Relaxed point defects in NiPt2P6 (P-3)

Each is one defect in a periodic cell, named by the atoms that it adds and removes. Nearby atoms may have rearranged, and its site needn't be the most stable one. Unless it was free, the lattice is the bulk crystal's, which may come from another functional.

One interstitial Pt atom (Ni12P72Pt25, charge +4), relaxed in r2SCAN:
109
Lattice="7.9884 0 -9.7585 -3.9942 6.9181 -9.7585 3.9942 6.9181 9.7585" pbc="T T T"
P 3.989 6.921 -15.745
P 3.983 6.923 -13.577
Pt 3.99 4.626 -12.959
Pt 1.963 8.073 -13.016
Pt 5.999 8.079 -13.007
P 1.06 6.308 -11.657
P 4.902 9.777 -11.738
P 5.983 4.691 -11.618
P 3.128 8.649 -11.062
P 2.831 5.233 -10.951
P 6.063 6.814 -11.01
P 7.102 1.799 -10.918
P -2.035 6.791 -10.927
P 6.868 12.207 -10.95
Ni 6.143 10.379 -9.858
Ni 7.973 0.007 -9.755
Ni 3.924 6.833 -9.819
Ni -0.04 6.909 -9.77
Ni 1.976 3.468 -9.747
Ni 5.983 3.456 -9.744
P -0.027 4.619 -9.276
P 8.006 4.593 -9.277
P 5.831 8.219 -9.194
P 3.989 11.643 -9.176
Pt 3.964 9.33 -8.947
P 4.842 5.107 -8.577
P 1.903 7.001 -8.589
P 5.971 2.21 -7.858
P 3.07 4.084 -7.857
P -1.116 7.545 -7.866
P 1.865 9.059 -7.93
P 7.1 11.018 -7.874
P 7.114 7.423 -7.756
P -0.015 4.611 -7.11
P 7.981 4.604 -7.109
P 3.983 11.585 -7.006
Pt 3.976 2.315 -6.546
Pt 7.979 2.309 -6.55
Pt -2.006 5.769 -6.548
Pt 1.98 5.773 -6.545
Pt 5.98 5.762 -6.535
Pt -0.034 9.233 -6.52
Pt 7.977 9.24 -6.537
Pt 5.987 12.702 -6.537
Pt 3.944 9.285 -6.347
P 3.984 6.952 -5.953
P 4.846 0.522 -5.256
P 1.985 2.44 -5.239
P 5.078 3.986 -5.241
P 0.871 7.433 -5.23
P 8.859 7.443 -5.209
P -2.026 9.374 -5.238
P 5.981 9.377 -5.18
P 1.096 10.904 -5.221
P 9.088 10.904 -5.23
P -1.129 2.951 -4.513
P 6.851 2.961 -4.534
P 1.976 4.486 -4.522
P 9.97 4.499 -4.508
P -0.885 6.396 -4.528
P 7.088 6.416 -4.496
P 5.983 11.429 -4.497
P 3.092 13.334 -4.502
P 2.847 9.894 -4.418
P 3.991 6.916 -3.775
Pt 1.973 1.16 -3.204
Pt -0.013 4.618 -3.2
Pt 3.978 4.623 -3.211
Pt 7.962 4.627 -3.206
Pt 1.994 8.071 -3.193
Pt 5.977 8.086 -3.188
Pt 9.97 8.085 -3.198
Pt -0.011 11.545 -3.203
Pt 3.981 11.553 -3.184
P 3.975 2.318 -2.658
P -0.002 9.229 -2.669
P 7.983 9.233 -2.626
P 0.887 2.833 -1.885
P 5.955 4.745 -1.886
P 1.117 6.27 -1.906
P 9.059 6.309 -1.888
P 4.885 9.766 -1.874
P 1.986 11.648 -1.873
P 2.881 5.238 -1.167
P 5.968 6.805 -1.169
P 3.116 8.714 -1.159
P 3.931 2.292 -0.493
P 0.116 9.212 -0.519
P 7.975 9.249 -0.461
Ni 1.979 3.45 0.004
Ni 5.816 3.508 -0.02
Ni 0.103 6.877 -0.004
Ni 3.984 6.933 0.009
Ni 7.969 6.951 0.011
Ni 2.008 10.387 0.01
P 1.104 1.665 1.168
P 4.82 5.16 1.184
P 2.023 7.062 1.211
P 9.988 7.069 1.182
P 5.096 8.603 1.181
P 0.883 12.053 1.175
P 3.054 4.1 1.906
P 6.873 7.564 1.902
P 1.998 9.139 1.912
Pt 1.978 5.776 3.229
Pt 5.962 5.783 3.233
Pt 3.981 9.23 3.22
P 3.971 6.929 3.805
P 3.976 6.925 5.98

One interstitial Pt atom (Ni12P72Pt25, charge -2), loosely relaxed in r2SCAN:
109
Lattice="7.9884 0 -9.7585 -3.9942 6.9181 -9.7585 3.9942 6.9181 9.7585" pbc="T T T"
P 4.019 6.925 -15.695
P 3.994 6.931 -13.518
Pt 3.993 4.613 -12.967
Pt 1.977 8.064 -12.963
Pt 5.996 8.069 -12.96
P 5.994 4.718 -11.653
P 1.08 6.291 -11.642
P 4.908 9.752 -11.633
P -2.017 6.768 -10.953
P 6.914 12.198 -10.969
P 7.075 1.791 -10.93
P 2.863 5.242 -10.936
P 6.005 6.777 -10.926
P 3.109 8.729 -10.897
Ni 5.979 3.473 -9.76
Ni -3.975 6.922 -9.76
Ni -0.052 6.882 -9.776
Ni 4.005 6.857 -9.757
Ni 6.207 10.378 -9.81
P -0.017 4.594 -9.294
P 7.961 4.593 -9.29
P 4.799 12.191 -9.172
Pt 3.812 10.207 -8.98
P 4.861 5.092 -8.577
P 1.971 7.032 -8.612
P 5.168 8.417 -8.574
P 5.972 2.206 -7.872
P 3.072 4.077 -7.871
P -1.106 7.536 -7.876
P 1.907 9.097 -7.905
P 6.969 7.495 -7.838
P 7.153 10.983 -7.823
P -0.005 4.602 -7.135
P 7.968 4.596 -7.124
P 4.01 11.589 -7.038
Pt 3.977 2.299 -6.55
Pt 1.984 5.753 -6.553
Pt 7.974 2.299 -6.537
Pt 5.984 5.74 -6.53
Pt -1.989 5.763 -6.541
Pt -0.027 9.218 -6.542
Pt 4.002 9.165 -6.458
Pt 8.013 9.208 -6.529
Pt 6.038 12.707 -6.459
P 3.983 6.887 -5.956
P 1.979 2.425 -5.261
P 1.1 10.884 -5.255
P 4.863 0.514 -5.232
P 5.094 3.955 -5.23
P 0.872 7.423 -5.246
P 8.856 7.409 -5.229
P 6.012 9.34 -5.22
P -2.011 9.351 -5.231
P 9.107 10.891 -5.232
P -1.117 2.939 -4.528
P 6.86 2.94 -4.501
P 1.975 4.464 -4.526
P 9.961 4.471 -4.513
P -0.883 6.399 -4.512
P 7.092 6.389 -4.494
P 2.866 9.859 -4.514
P 5.993 11.377 -4.486
P 3.104 13.312 -4.53
P 3.986 6.897 -3.781
Pt 1.963 1.13 -3.252
Pt -0.013 4.601 -3.218
Pt 3.968 4.597 -3.221
Pt 7.972 4.608 -3.19
Pt 1.992 8.06 -3.218
Pt 5.976 8.054 -3.201
Pt 9.975 8.072 -3.229
Pt -0.008 11.527 -3.236
Pt 3.985 11.519 -3.205
P 3.939 2.274 -2.664
P 0.008 9.215 -2.641
P 7.976 9.232 -2.643
P 0.867 2.804 -1.907
P 5.945 4.691 -1.857
P 1.086 6.274 -1.893
P 9.073 6.307 -1.899
P 4.886 9.734 -1.885
P 1.988 11.622 -1.897
P 2.85 5.217 -1.179
P 5.946 6.767 -1.16
P 3.11 8.693 -1.177
P 3.829 2.236 -0.509
P 0.065 9.193 -0.473
P 7.984 9.303 -0.491
Ni 5.604 3.37 -0.087
Ni 7.955 7.111 -0.06
Ni 1.927 3.426 -0.012
Ni 0.016 6.891 0
Ni 3.95 6.906 -0.006
Ni 2.011 10.353 -0.012
Ni 5.976 10.386 -0.007
P 4.829 5.11 1.136
P 1.103 1.655 1.175
P 1.987 7.036 1.167
P 10.079 6.998 1.196
P 5.097 8.576 1.162
P 0.9 12.028 1.172
P 3.051 4.091 1.883
P 6.887 7.549 1.868
P 1.993 9.1 1.882
Pt 1.966 5.753 3.211
Pt 5.969 5.765 3.194
Pt 3.982 9.215 3.199
P 3.968 6.902 3.761
P 3.969 6.909 5.939

One interstitial Pt atom (Ni12P72Pt25, charge +1, atomic moments summing to 0.8 μB), loosely relaxed in r2SCAN:
109
Lattice="7.9884 0 -9.7585 -3.9942 6.9181 -9.7585 3.9942 6.9181 9.7585" pbc="T T T"
P 3.982 6.91 -15.753
P 3.995 6.912 -13.582
Pt 3.984 4.616 -12.972
Pt 1.972 8.069 -13.008
Pt 6.011 8.063 -13.006
P 1.069 6.3 -11.651
P 4.947 9.768 -11.729
P 5.988 4.686 -11.637
P 3.225 8.545 -11.091
P 2.851 5.231 -10.961
P 6.069 6.798 -10.978
P 7.098 1.794 -10.916
P -2.015 6.798 -10.915
P 6.868 12.19 -10.922
Ni 6.263 10.307 -9.893
Ni 7.976 0.008 -9.751
Ni 1.985 3.47 -9.754
Ni 3.997 6.803 -9.85
Ni -0.022 6.93 -9.756
Ni 5.983 3.446 -9.745
P -0.003 4.626 -9.281
P 7.994 4.585 -9.276
P 5.786 8.251 -9.175
Pt 3.957 9.444 -9.091
P 4.864 5.096 -8.591
P 1.949 7.052 -8.581
P 5.971 2.2 -7.86
P 3.077 4.097 -7.863
P -1.109 7.553 -7.862
P 7.098 11.002 -7.9
P 7.102 7.427 -7.776
P 1.923 9.097 -7.816
P 0.001 4.625 -7.117
P 7.981 4.597 -7.109
P 3.934 11.598 -6.999
Pt -1.998 5.766 -6.555
Pt 5.97 12.693 -6.554
Pt 3.975 2.319 -6.545
Pt 7.971 2.304 -6.545
Pt 1.991 5.776 -6.546
Pt 5.985 5.76 -6.539
Pt -0.048 9.236 -6.522
Pt 7.992 9.237 -6.541
Pt 3.901 9.289 -6.42
P 3.985 6.955 -5.985
P 4.849 0.52 -5.251
P 1.984 2.448 -5.231
P 5.082 3.985 -5.241
P 0.871 7.435 -5.241
P 8.854 7.441 -5.208
P -2.025 9.363 -5.236
P 5.967 9.373 -5.24
P 1.075 10.906 -5.213
P 9.092 10.902 -5.239
P -1.133 2.948 -4.505
P 6.849 2.957 -4.53
P 1.985 4.491 -4.514
P 9.959 4.488 -4.498
P -0.878 6.388 -4.53
P 7.088 6.409 -4.496
P 2.843 9.887 -4.455
P 5.98 11.409 -4.51
P 3.093 13.342 -4.487
P 3.994 6.921 -3.803
Pt 1.98 1.163 -3.197
Pt -0.008 4.607 -3.203
Pt 3.984 4.622 -3.217
Pt 7.962 4.618 -3.195
Pt 2 8.065 -3.213
Pt 5.977 8.085 -3.211
Pt 9.964 8.078 -3.187
Pt -0.017 11.545 -3.196
Pt 3.976 11.545 -3.191
P 0.016 9.217 -2.662
P 3.972 2.311 -2.639
P 7.971 9.23 -2.631
P 0.887 2.829 -1.878
P 5.944 4.735 -1.878
P 1.124 6.262 -1.91
P 9.06 6.288 -1.865
P 4.892 9.761 -1.887
P 1.987 11.653 -1.874
P 2.885 5.234 -1.166
P 5.957 6.807 -1.185
P 3.127 8.712 -1.17
P 3.964 2.313 -0.468
P 0.167 9.172 -0.51
P 7.972 9.241 -0.466
Ni 1.976 3.447 0.01
Ni 0.113 6.848 -0.009
Ni 3.986 6.943 0.018
Ni 7.947 6.949 0.013
Ni 2.034 10.383 0.001
Ni 5.76 3.6 0.068
P 7.65 4.797 0.627
P 1.101 1.661 1.181
P 4.786 5.209 1.242
P 2.034 7.057 1.199
P 9.968 7.059 1.169
P 5.091 8.612 1.186
P 0.887 12.047 1.172
P 3.04 4.097 1.917
P 6.855 7.576 1.92
P 2.005 9.135 1.903
Pt 1.971 5.777 3.24
Pt 3.98 9.241 3.228
Pt 5.928 5.813 3.28
P 3.944 6.947 3.829
P 3.973 6.933 6.001

One interstitial Pt atom (Ni12P72Pt25, charge -1, atomic moments summing to 0.8 μB), loosely relaxed in r2SCAN:
109
Lattice="7.9884 0 -9.7585 -3.9942 6.9181 -9.7585 3.9942 6.9181 9.7585" pbc="T T T"
P 4.021 6.927 -15.698
P 3.992 6.93 -13.522
Pt 3.992 4.614 -12.971
Pt 1.976 8.06 -12.969
Pt 5.993 8.071 -12.96
P 5.993 4.72 -11.652
P 1.078 6.291 -11.646
P 4.906 9.758 -11.631
P -2.014 6.766 -10.957
P 6.91 12.211 -10.98
P 7.089 1.799 -10.942
P 2.859 5.239 -10.94
P 6.002 6.779 -10.927
P 3.107 8.721 -10.909
Ni 5.981 3.468 -9.762
Ni 3.999 6.848 -9.757
Ni -0.053 6.88 -9.778
Ni 6.203 10.425 -9.803
P -0.017 4.597 -9.294
P 7.964 4.599 -9.291
P 4.731 12.158 -9.112
Pt 3.808 10.153 -8.966
P 4.859 5.088 -8.578
P 1.965 7.022 -8.612
P 5.154 8.377 -8.55
P 5.973 2.217 -7.864
P 3.069 4.074 -7.872
P -1.104 7.537 -7.877
P 1.893 9.087 -7.908
P 6.975 7.493 -7.838
P 7.168 10.991 -7.835
P -0.007 4.603 -7.133
P 7.97 4.599 -7.124
P 3.997 11.572 -7.024
Pt 3.976 2.297 -6.553
Pt 1.982 5.752 -6.551
Pt 7.977 2.302 -6.539
Pt 5.985 5.738 -6.529
Pt -1.988 5.767 -6.543
Pt -0.031 9.218 -6.544
Pt 8.011 9.211 -6.532
Pt 6.042 12.692 -6.482
Pt 4.005 9.152 -6.445
P 3.982 6.878 -5.945
P 1.98 2.427 -5.259
P 1.096 10.883 -5.254
P 4.864 0.509 -5.239
P 5.094 3.955 -5.228
P 0.869 7.424 -5.245
P 8.858 7.412 -5.234
P 6.013 9.337 -5.219
P -2.012 9.352 -5.23
P 9.108 10.892 -5.234
P -1.115 2.941 -4.529
P 6.862 2.939 -4.501
P 1.978 4.466 -4.522
P 9.959 4.474 -4.514
P -0.885 6.4 -4.511
P 7.095 6.389 -4.497
P 2.86 9.856 -4.51
P 5.991 11.381 -4.491
P 3.103 13.312 -4.53
P 3.987 6.898 -3.772
Pt 1.967 1.131 -3.251
Pt -0.011 4.603 -3.218
Pt 3.971 4.599 -3.216
Pt 7.97 4.609 -3.19
Pt 1.989 8.059 -3.215
Pt 5.984 8.056 -3.198
Pt 9.977 8.072 -3.232
Pt -0.01 11.529 -3.237
Pt 3.983 11.52 -3.209
P 3.943 2.274 -2.666
P 0.003 9.217 -2.643
P 7.98 9.233 -2.645
P 0.878 2.811 -1.911
P 5.952 4.683 -1.856
P 1.085 6.276 -1.892
P 9.072 6.314 -1.91
P 4.886 9.735 -1.888
P 1.987 11.619 -1.901
P 2.852 5.221 -1.177
P 5.954 6.76 -1.16
P 3.109 8.695 -1.178
P 3.833 2.235 -0.511
P 0.052 9.205 -0.476
P 7.988 9.299 -0.491
Ni 5.611 3.365 -0.086
Ni 0.024 0.01 -0.011
Ni 1.931 3.431 -0.014
Ni 0.012 6.897 0
Ni 3.959 6.907 -0.004
Ni 7.973 7.094 -0.047
Ni 2.009 10.358 -0.011
Ni 5.975 10.383 -0.009
P 4.831 5.104 1.138
P 1.109 1.663 1.174
P 1.989 7.037 1.166
P 10.109 7.048 1.189
P 5.09 8.581 1.157
P 0.915 12.036 1.168
P 3.051 4.09 1.883
P 6.871 7.557 1.869
P 1.995 9.103 1.881
Pt 1.968 5.754 3.21
Pt 5.968 5.764 3.195
Pt 3.984 9.216 3.198
P 3.969 6.904 3.76
P 3.973 6.911 5.938

One interstitial P atom (Ni12P73Pt24, charge +1), loosely relaxed in r2SCAN:
109
Lattice="7.9884 0 -9.7585 -3.9942 6.9181 -9.7585 3.9942 6.9181 9.7585" pbc="T T T"
P 3.992 6.928 -15.697
P 4.004 6.928 -13.512
Pt 3.981 4.604 -12.972
Pt 6.024 8.084 -12.97
Pt 1.998 8.089 -12.942
P 6.082 4.68 -11.654
P 1.075 6.298 -11.615
P 4.939 9.791 -11.637
P 2.679 4.964 -11.001
P 6.302 6.774 -11.016
P 3.017 8.994 -10.998
P 7.122 1.779 -10.917
P -2.006 6.79 -10.905
P 6.866 12.198 -10.908
Ni 4.517 5.77 -10.374
Ni 6.039 3.397 -9.729
Ni -3.987 6.922 -9.741
Ni -0.028 6.945 -9.733
Ni 6.004 10.426 -9.737
P 3.711 7.493 -9.633
P -0.035 4.598 -9.259
P 8.013 4.614 -9.283
P 3.973 11.582 -9.27
P 4.935 4.865 -8.482
P 1.837 7.186 -8.484
P 5.163 8.77 -8.482
P 6.878 7.524 -7.884
P 5.995 2.176 -7.832
P 3.048 4.025 -7.845
P -1.117 7.574 -7.833
P 1.946 9.239 -7.807
P 7.09 11.037 -7.846
P -0.007 4.617 -7.101
P 7.997 4.625 -7.11
P 3.986 11.572 -7.091
Pt 3.984 2.28 -6.504
Pt 7.984 2.315 -6.526
Pt -2.001 5.777 -6.527
Pt 2.002 5.785 -6.541
Pt 5.981 5.752 -6.533
Pt 7.972 9.232 -6.54
Pt -0.031 9.266 -6.508
Pt 3.986 9.268 -6.496
Pt 5.993 12.7 -6.519
P 3.994 6.933 -5.962
P 4.879 0.507 -5.201
P 1.994 2.427 -5.227
P 5.101 3.968 -5.218
P 8.861 7.448 -5.226
P 0.884 7.457 -5.231
P -2.012 9.379 -5.218
P 5.992 9.368 -5.215
P 1.094 10.917 -5.202
P 9.107 10.894 -5.228
P -1.109 2.941 -4.513
P 6.876 2.961 -4.505
P 2.011 4.482 -4.529
P 9.975 4.504 -4.493
P -0.865 6.413 -4.519
P 7.099 6.423 -4.507
P 2.86 9.88 -4.491
P 5.975 11.409 -4.497
P 3.106 13.325 -4.486
P 3.991 6.927 -3.781
Pt 1.998 1.156 -3.189
Pt 0.043 4.599 -3.232
Pt 3.993 4.623 -3.204
Pt 7.984 4.641 -3.196
Pt 1.998 8.08 -3.197
Pt 5.976 8.081 -3.198
Pt 9.989 8.075 -3.194
Pt -0.009 11.549 -3.181
Pt 3.967 11.531 -3.184
P 3.979 2.315 -2.622
P 0.017 9.245 -2.623
P 7.986 9.212 -2.614
P 0.913 2.823 -1.882
P 5.976 4.776 -1.881
P 1.14 6.282 -1.893
P 9.073 6.311 -1.868
P 4.853 9.72 -1.876
P 1.99 11.644 -1.863
P 2.899 5.252 -1.154
P 5.977 6.819 -1.146
P 3.084 8.702 -1.141
P 3.959 2.349 -0.454
P 0.034 9.251 -0.452
P 7.972 9.192 -0.436
Ni 1.992 3.471 0.015
Ni 5.941 3.557 0.032
Ni 0.09 6.924 0.015
Ni 3.985 6.925 0.031
Ni 7.978 6.929 0.02
Ni 5.895 10.289 0.026
Ni 1.991 10.388 0.023
P 1.106 1.685 1.189
P 4.847 5.165 1.207
P 2.017 7.068 1.2
P 9.988 7.05 1.186
P 5.089 8.551 1.206
P 0.883 12.055 1.192
P 3.069 4.118 1.918
P 6.885 7.54 1.916
P 1.992 9.127 1.915
Pt 1.991 5.786 3.238
Pt 5.978 5.779 3.245
Pt 3.988 9.22 3.231
P 3.985 6.924 3.819
P 3.993 6.931 5.995

One interstitial P atom (Ni12P73Pt24, charge +3), loosely relaxed in r2SCAN:
109
Lattice="7.9884 0 -9.7585 -3.9942 6.9181 -9.7585 3.9942 6.9181 9.7585" pbc="T T T"
P 3.988 6.946 -15.717
P 3.997 6.951 -13.536
Pt 3.971 4.631 -12.961
Pt 1.993 8.099 -12.953
Pt 6.018 8.103 -12.994
P 6.074 4.714 -11.708
P 4.937 9.803 -11.658
P 1.075 6.315 -11.619
P 6.301 6.804 -11.05
P 2.656 4.954 -11.004
P 3.035 8.976 -11.01
P 7.112 1.804 -10.941
P -2.012 6.801 -10.912
P 6.862 12.215 -10.924
Ni 4.545 5.692 -10.377
Ni 7.98 0.027 -9.752
Ni 5.989 3.44 -9.764
Ni 5.992 10.439 -9.752
Ni -0.021 6.952 -9.739
P 3.755 7.465 -9.623
P -0.047 4.603 -9.261
P 8.016 4.63 -9.28
P 3.977 11.592 -9.26
P 1.847 7.182 -8.486
P 5.172 8.78 -8.483
P 4.907 4.824 -8.443
P 6.886 7.543 -7.887
P 7.087 11.057 -7.856
P 5.971 2.204 -7.833
P 3 4.027 -7.84
P -1.118 7.584 -7.845
P 1.957 9.237 -7.811
P -0.016 4.626 -7.099
P 7.99 4.642 -7.11
P 3.985 11.583 -7.088
Pt 3.966 2.296 -6.51
Pt 7.976 2.337 -6.542
Pt -2.006 5.792 -6.54
Pt 1.987 5.795 -6.54
Pt 5.967 5.769 -6.548
Pt 7.969 9.249 -6.545
Pt -0.031 9.272 -6.525
Pt 3.987 9.284 -6.5
Pt 5.989 12.723 -6.532
P 3.984 6.949 -5.961
P 4.87 0.522 -5.209
P 1.981 2.435 -5.227
P 5.087 3.982 -5.221
P 0.881 7.472 -5.238
P 8.856 7.458 -5.243
P -2.016 9.393 -5.24
P 5.992 9.382 -5.219
P 1.089 10.926 -5.214
P 9.1 10.913 -5.236
P -1.115 2.954 -4.523
P 6.868 2.974 -4.519
P 2.009 4.492 -4.532
P 9.971 4.518 -4.508
P -0.869 6.427 -4.535
P 7.092 6.432 -4.521
P 2.854 9.892 -4.497
P 5.97 11.427 -4.506
P 3.099 13.333 -4.49
P 3.986 6.939 -3.782
Pt 1.99 1.165 -3.191
Pt 0.045 4.609 -3.238
Pt 3.986 4.634 -3.207
Pt 7.977 4.649 -3.213
Pt 1.992 8.092 -3.204
Pt 5.974 8.087 -3.202
Pt 9.974 8.094 -3.208
Pt 3.964 11.543 -3.19
Pt -0.015 11.562 -3.192
P 3.976 2.324 -2.635
P 7.982 9.226 -2.638
P 0.009 9.259 -2.643
P 0.91 2.843 -1.888
P 5.975 4.776 -1.897
P 1.137 6.295 -1.901
P 9.064 6.318 -1.886
P 4.841 9.719 -1.89
P 1.982 11.655 -1.874
P 2.895 5.262 -1.158
P 5.974 6.818 -1.157
P 3.074 8.708 -1.148
P 3.966 2.356 -0.467
P 7.963 9.177 -0.467
P 0.023 9.271 -0.47
Ni 1.99 3.482 0.008
Ni 5.957 3.546 0.019
Ni 0.074 6.94 0.004
Ni 3.982 6.928 0.021
Ni 7.975 6.932 0.011
Ni 5.898 10.285 0.024
Ni 1.981 10.4 0.014
P 1.103 1.696 1.177
P 4.845 5.166 1.196
P 2.013 7.083 1.189
P 9.974 7.074 1.167
P 5.074 8.546 1.202
P 0.878 12.075 1.178
P 3.067 4.122 1.908
P 6.876 7.546 1.912
P 1.985 9.143 1.908
Pt 1.988 5.798 3.223
Pt 5.977 5.784 3.234
Pt 3.981 9.231 3.224
P 3.981 6.932 3.808
P 3.984 6.944 5.985

One interstitial P atom (Ni12P73Pt24, charge +2, atomic moments summing to 0.8 μB), loosely relaxed in r2SCAN:
109
Lattice="7.9884 0 -9.7585 -3.9942 6.9181 -9.7585 3.9942 6.9181 9.7585" pbc="T T T"
P 3.992 6.932 -15.704
P 4.003 6.933 -13.521
Pt 3.979 4.61 -12.968
Pt 6.024 8.087 -12.976
Pt 1.998 8.089 -12.943
P 6.078 4.687 -11.679
P 1.078 6.299 -11.614
P 4.939 9.791 -11.643
P 2.675 4.957 -10.998
P 6.308 6.78 -11.03
P 3.027 8.981 -11
P 7.12 1.787 -10.923
P -2.006 6.789 -10.903
P 6.866 12.201 -10.91
Ni 4.536 5.738 -10.369
Ni 7.991 0.01 -9.742
Ni 6.014 3.416 -9.742
Ni -0.02 6.944 -9.732
Ni 5.999 10.426 -9.74
P 3.731 7.477 -9.622
P -0.037 4.595 -9.256
P 8.017 4.617 -9.275
P 3.977 11.583 -9.257
P 4.925 4.851 -8.457
P 1.843 7.179 -8.48
P 5.169 8.768 -8.476
P 6.884 7.527 -7.878
P 5.987 2.185 -7.829
P 3.03 4.026 -7.838
P -1.115 7.574 -7.835
P 1.953 9.233 -7.803
P 7.091 11.041 -7.846
P -0.009 4.616 -7.096
P 7.996 4.629 -7.103
P 3.988 11.571 -7.083
Pt 3.979 2.285 -6.505
Pt 7.983 2.321 -6.53
Pt -2.001 5.779 -6.53
Pt 1.995 5.786 -6.536
Pt 5.977 5.754 -6.532
Pt 7.972 9.235 -6.537
Pt -0.029 9.263 -6.512
Pt 3.989 9.27 -6.494
Pt 5.992 12.706 -6.522
P 3.991 6.934 -5.956
P 4.877 0.511 -5.202
P 1.992 2.426 -5.223
P 5.097 3.969 -5.213
P 8.863 7.448 -5.229
P 0.884 7.46 -5.229
P -2.012 9.38 -5.224
P 5.993 9.368 -5.212
P 1.093 10.915 -5.203
P 9.107 10.897 -5.23
P -1.109 2.942 -4.514
P 6.875 2.962 -4.507
P 2.014 4.482 -4.526
P 9.976 4.505 -4.495
P -0.865 6.415 -4.523
P 7.099 6.423 -4.508
P 2.859 9.88 -4.489
P 5.974 11.411 -4.499
P 3.105 13.325 -4.484
P 3.992 6.929 -3.776
Pt 1.996 1.156 -3.185
Pt 0.048 4.6 -3.232
Pt 3.992 4.624 -3.199
Pt 7.983 4.64 -3.199
Pt 1.997 8.079 -3.194
Pt 5.979 8.078 -3.193
Pt 9.985 8.08 -3.195
Pt 3.967 11.532 -3.184
Pt -0.009 11.55 -3.181
P 3.981 2.315 -2.625
P 0.015 9.247 -2.629
P 7.986 9.215 -2.623
P 0.914 2.829 -1.88
P 5.978 4.771 -1.885
P 1.14 6.283 -1.892
P 9.072 6.309 -1.872
P 4.85 9.716 -1.878
P 1.989 11.644 -1.864
P 2.9 5.253 -1.15
P 5.977 6.813 -1.145
P 3.082 8.7 -1.14
P 3.966 2.348 -0.457
P 0.032 9.255 -0.457
P 7.97 9.182 -0.449
Ni 1.993 3.472 0.017
Ni 5.953 3.547 0.031
Ni 0.083 6.927 0.016
Ni 3.986 6.922 0.032
Ni 7.979 6.926 0.02
Ni 5.901 10.283 0.029
Ni 1.988 10.388 0.023
P 1.107 1.685 1.188
P 4.848 5.16 1.207
P 2.017 7.07 1.2
P 9.986 7.057 1.182
P 5.086 8.545 1.208
P 0.883 12.059 1.189
P 3.07 4.114 1.918
P 6.883 7.539 1.919
P 1.991 9.13 1.916
Pt 1.993 5.786 3.235
Pt 5.98 5.775 3.244
Pt 3.988 9.22 3.232
P 3.986 6.923 3.819
P 3.991 6.932 5.995

One interstitial P atom (Ni12P73Pt24, charge +4, atomic moments summing to 0.7 μB), relaxed in r2SCAN:
109
Lattice="7.9884 0 -9.7585 -3.9942 6.9181 -9.7585 3.9942 6.9181 9.7585" pbc="T T T"
P 3.991 6.948 -15.72
P 3.995 6.952 -13.541
Pt 3.974 4.628 -12.963
Pt 1.989 8.101 -12.961
Pt 6.016 8.097 -12.977
P 6.065 4.675 -11.71
P 4.931 9.802 -11.652
P 1.052 6.335 -11.631
P 6.336 6.768 -11.074
P 2.616 4.967 -11.044
P 3.03 8.967 -11.012
P 7.117 1.799 -10.943
P -2.016 6.802 -10.914
P 6.862 12.214 -10.922
Ni 4.552 5.649 -10.38
Ni 7.98 0.029 -9.751
Ni 5.99 3.437 -9.766
Ni 5.99 10.437 -9.752
Ni -0.027 6.953 -9.74
P 3.74 7.437 -9.621
P -0.05 4.608 -9.26
P 8.022 4.628 -9.272
P 3.977 11.592 -9.262
P 1.839 7.178 -8.482
P 5.17 8.771 -8.487
P 4.935 4.817 -8.42
P 6.886 7.544 -7.881
P 7.087 11.057 -7.858
P 5.974 2.202 -7.833
P 3.006 4.05 -7.838
P -1.122 7.586 -7.844
P 1.956 9.237 -7.813
P -0.016 4.629 -7.098
P 7.995 4.64 -7.103
P 3.986 11.584 -7.091
Pt 3.969 2.301 -6.514
Pt 7.974 2.335 -6.538
Pt -2.007 5.793 -6.542
Pt 1.99 5.797 -6.536
Pt 5.973 5.769 -6.542
Pt -0.03 9.272 -6.524
Pt 3.985 9.284 -6.506
Pt 7.97 9.25 -6.545
Pt 5.991 12.725 -6.536
P 3.987 6.952 -5.957
P 4.867 0.524 -5.215
P 1.982 2.438 -5.228
P 5.089 3.985 -5.214
P 0.879 7.476 -5.234
P 8.858 7.458 -5.241
P -2.016 9.392 -5.233
P 5.992 9.38 -5.222
P 1.087 10.929 -5.216
P 9.1 10.911 -5.24
P -1.115 2.952 -4.522
P 6.869 2.976 -4.516
P 2.009 4.495 -4.529
P 9.97 4.518 -4.504
P -0.87 6.428 -4.537
P 7.095 6.432 -4.516
P 2.853 9.894 -4.503
P 5.968 11.426 -4.516
P 3.095 13.337 -4.496
P 3.988 6.943 -3.78
Pt 1.992 1.167 -3.193
Pt 0.041 4.611 -3.236
Pt 3.982 4.64 -3.203
Pt 7.977 4.648 -3.208
Pt 1.996 8.098 -3.204
Pt 5.979 8.087 -3.202
Pt 9.976 8.09 -3.207
Pt 3.961 11.546 -3.196
Pt -0.017 11.563 -3.192
P 3.974 2.33 -2.635
P 7.981 9.223 -2.637
P 0.012 9.263 -2.637
P 0.914 2.844 -1.888
P 5.973 4.775 -1.893
P 1.143 6.304 -1.901
P 9.065 6.317 -1.885
P 4.846 9.724 -1.897
P 1.98 11.655 -1.877
P 2.896 5.266 -1.151
P 5.974 6.818 -1.155
P 3.08 8.715 -1.143
P 3.963 2.356 -0.466
P 7.962 9.172 -0.469
P 0.023 9.273 -0.465
Ni 1.99 3.483 0.009
Ni 5.957 3.543 0.02
Ni 0.067 6.941 0.01
Ni 3.984 6.933 0.023
Ni 7.975 6.932 0.011
Ni 5.908 10.303 0.024
Ni 1.982 10.402 0.014
P 1.1 1.699 1.179
P 4.845 5.167 1.195
P 2.014 7.084 1.193
P 9.974 7.072 1.164
P 5.079 8.554 1.205
P 0.877 12.076 1.177
P 3.069 4.122 1.909
P 6.881 7.55 1.911
P 1.983 9.145 1.907
Pt 1.987 5.797 3.224
Pt 5.976 5.786 3.231
Pt 3.98 9.236 3.223
P 3.98 6.936 3.806
P 3.987 6.945 5.985
